Relaxed structures: In2Se3-oct on BiTeCl

In the stack, the two sheets are strained by up to about 3% to share a cell.

The stack (Bi12Cl12In26Se39Te12), relaxed in r2SCAN+rVV10:
101
Lattice="14.6282 0 0 -7.3141 12.6684 0 0 0 27.4802" pbc="T T F"
Te 12.193 0.004 6.991
Te 1.222 2.107 6.99
Te 8.533 2.112 6.994
Te 4.879 4.221 6.992
Te 12.19 4.221 6.991
Te 1.221 6.333 6.988
Te 8.531 6.334 6.992
Te -2.444 8.444 6.989
Te 4.878 8.449 6.99
Te 1.218 10.561 6.99
Te 8.531 10.558 6.99
Te -2.439 12.667 6.991
Bi 0.001 -0.001 8.775
Bi 7.315 0.003 8.771
Bi 3.658 2.108 8.773
Bi 10.971 2.112 8.775
Bi -0.001 4.219 8.766
Bi 7.315 4.222 8.776
Bi 3.66 6.332 8.763
Bi 10.967 6.334 8.769
Bi -0.001 8.448 8.759
Bi 7.315 8.447 8.774
Bi -3.66 10.559 8.772
Bi 3.661 10.56 8.768
Cl 9.741 0.007 10.403
Cl -1.212 2.109 10.408
Cl 6.093 2.119 10.414
Cl 2.459 4.225 10.384
Cl 9.752 4.21 10.414
Cl -1.209 6.314 10.37
Cl 6.108 6.347 10.403
Cl 9.746 8.437 10.407
Cl 2.432 8.464 10.364
Cl -1.241 10.546 10.385
Cl 6.089 10.565 10.409
Cl -4.87 12.666 10.415
Se 0.305 0.17 13.734
Se 4.247 1.145 13.737
Se 8.192 2.119 13.734
Se 12.117 3.101 13.742
Se 5.368 5.031 13.747
Se 9.31 6.023 13.738
Se 6.503 8.932 13.741
Se -4.185 9.924 13.74
Se 3.694 11.856 13.745
Se 1.418 4.066 13.76
Se -1.381 7.005 13.772
Se 2.563 7.955 13.777
Se -0.239 10.895 13.761
In 12.689 0.822 15.043
In 1.998 1.789 15.046
In 5.939 2.763 15.041
In 9.872 3.746 15.042
In 7.061 6.665 15.044
In 8.187 10.568 15.042
In -2.506 11.54 15.049
In 1.441 12.519 15.049
In -0.821 4.715 15.059
In 3.124 5.683 15.059
In -3.637 7.646 15.051
In 0.31 8.619 15.067
In 4.255 9.593 15.054
Se 6.497 0.497 16.727
Se 10.438 1.468 16.726
Se -0.253 2.44 16.729
Se 3.686 3.417 16.729
Se 7.625 4.393 16.725
Se -3.065 5.365 16.729
Se 0.871 6.341 16.735
Se 4.814 7.317 16.731
Se 8.749 8.293 16.727
Se -1.943 9.267 16.733
Se 1.998 10.242 16.733
Se 5.939 11.214 16.727
Se -4.755 12.19 16.727
In 6.498 0.494 19.241
In 10.438 1.468 19.24
In -0.254 2.443 19.241
In 3.682 3.419 19.241
In 7.623 4.393 19.239
In -3.065 5.367 19.241
In 0.873 6.343 19.243
In 4.811 7.315 19.242
In 8.75 8.291 19.241
In -1.938 9.266 19.242
In 1.999 10.239 19.243
In 5.938 11.214 19.241
In -4.753 12.189 19.24
Se 0.312 0.17 20.469
Se 4.247 1.145 20.469
Se 8.188 2.119 20.467
Se 12.125 3.093 20.469
Se 1.433 4.066 20.471
Se 5.374 5.04 20.469
Se 9.311 6.017 20.468
Se -1.379 6.992 20.47
Se 2.562 7.967 20.471
Se 6.5 8.94 20.469
Se -4.191 9.916 20.468
Se -0.251 10.889 20.471
Se 3.688 11.864 20.469
